Relaxed surfaces of Ba2SiO4 (Pnma)

Miller indices refer to the conventional cell with roughly a = 7.6 Å, b = 5.8 Å, c = 10.3 Å. A slab's termination, or an adsorbate's site, needn't be the most stable one. Unless it was free, the lattice is the bulk crystal's, which may come from another functional.

A (010) slab (16 Ba, 32 O and 8 Si atoms), relaxed in r2SCAN+rVV10:
56
Lattice="7.4985 0 0 0 10.1856 0 0 0 27.1265" pbc="T T F"
O 1.196 6.609 8.114
O 4.945 8.669 8.114
Ba 6.189 6.525 9.019
Ba 2.44 8.754 9.019
Si 1.919 5.761 9.278
O 3.563 5.858 9.258
O 7.312 9.421 9.258
Si 5.668 9.517 9.278
O 5.201 0.901 9.37
Ba 0.07 1.943 9.431
Ba 3.819 3.15 9.431
O 1.452 4.192 9.37
O 2.31 1.471 10.683
O 6.06 3.621 10.683
O 1.43 6.505 10.688
O 5.179 8.773 10.688
Si 1.727 0.778 12.049
Si 5.477 4.315 12.049
O 0.099 0.909 12.066
O 3.849 4.184 12.066
O 6.006 5.865 12.088
O 2.257 9.413 12.088
Ba 4.917 0.829 12.158
Ba 1.168 4.264 12.158
Ba 3.65 7.07 12.157
Ba 7.399 8.209 12.157
O 2.354 1.515 13.367
O 6.104 3.578 13.367
O 1.395 6.607 13.76
O 5.144 8.671 13.76
O 5.242 0.773 15.038
Ba 0.099 1.977 14.969
Ba 3.848 3.116 14.969
O 1.493 4.32 15.038
Ba 6.33 5.922 14.969
Ba 2.581 9.357 14.969
Si 2.022 5.871 15.078
O 3.65 6.002 15.061
O 7.399 9.277 15.061
Si 5.771 9.408 15.078
O 2.319 1.413 16.439
O 6.068 3.68 16.439
O 1.439 6.564 16.443
O 5.188 8.714 16.443
Ba 3.679 7.036 17.695
Ba 7.428 8.243 17.695
Si 1.831 0.668 17.849
Si 5.58 4.424 17.849
O 6.047 5.994 17.756
O 2.297 9.284 17.756
O 0.187 0.765 17.869
O 3.936 4.328 17.869
Ba 5.058 1.432 18.108
Ba 1.309 3.661 18.108
O 2.553 1.517 19.012
O 6.302 3.576 19.012

A (010) slab (24 Ba, 48 O and 12 Si atoms), relaxed in r2SCAN+rVV10 with the first 32 atoms held:
84
Lattice="7.4985 0 0 0 10.1856 0 0 0 32.8936" pbc="T T F"
O 2.317 1.526 13.459
O 6.067 3.567 13.459
O 1.432 6.619 13.667
O 5.181 8.659 13.667
O 5.206 0.734 15.005
Ba 0.076 1.972 15.005
Ba 3.826 3.121 15.005
O 1.457 4.358 15.005
Si 2.033 5.901 15.005
O 3.661 5.965 15.005
Ba 6.298 5.973 15.005
Ba 2.549 9.305 15.005
O 7.411 9.313 15.005
Si 5.782 9.377 15.005
O 1.432 6.619 16.343
O 5.181 8.659 16.343
O 2.317 1.526 16.551
O 6.067 3.567 16.551
Si 1.716 0.808 17.889
O 0.088 0.872 17.889
Ba 4.949 0.88 17.889
Ba 1.2 4.213 17.889
O 3.837 4.221 17.889
Si 5.465 4.285 17.889
O 6.042 5.827 17.889
Ba 3.673 7.065 17.889
Ba 7.422 8.213 17.889
O 2.293 9.451 17.889
O 2.317 1.526 19.227
O 6.067 3.567 19.227
O 1.432 6.619 19.434
O 5.181 8.659 19.434
O 1.217 6.591 8.064
O 4.966 8.688 8.064
Ba 6.213 6.55 8.96
Ba 2.463 8.728 8.96
Si 1.93 5.751 9.243
O 3.575 5.869 9.235
O 7.324 9.409 9.235
Si 5.679 9.528 9.243
O 5.222 0.912 9.344
O 1.473 4.181 9.344
Ba 0.103 1.932 9.477
Ba 3.853 3.161 9.477
O 1.423 6.508 10.637
O 5.173 8.771 10.637
O 2.347 1.508 10.769
O 6.096 3.585 10.769
Si 1.735 0.795 12.115
O 0.106 0.909 12.073
O 3.856 4.184 12.073
Si 5.484 4.298 12.115
Ba 3.671 7.065 12.111
Ba 7.42 8.213 12.111
Ba 4.912 0.816 12.157
Ba 1.162 4.277 12.157
O 6.028 5.844 12.154
O 2.279 9.434 12.154
O 5.22 0.752 20.74
O 1.47 4.341 20.74
Ba 6.336 5.909 20.736
Ba 2.587 9.37 20.736
Ba 0.079 1.972 20.783
Ba 3.828 3.12 20.783
Si 2.014 5.887 20.779
O 3.643 6.002 20.821
O 7.392 9.277 20.821
Si 5.763 9.391 20.779
O 1.403 6.6 22.125
O 5.152 8.678 22.125
O 2.326 1.415 22.257
O 6.075 3.678 22.257
Ba 3.646 7.025 23.416
Ba 7.395 8.254 23.416
O 6.026 6.004 23.549
O 2.277 9.274 23.549
Si 1.82 0.658 23.651
O 0.174 0.776 23.658
O 3.924 4.317 23.658
Si 5.569 4.435 23.651
Ba 5.035 1.458 23.933
Ba 1.286 3.635 23.933
O 2.533 1.498 24.83
O 6.282 3.595 24.83
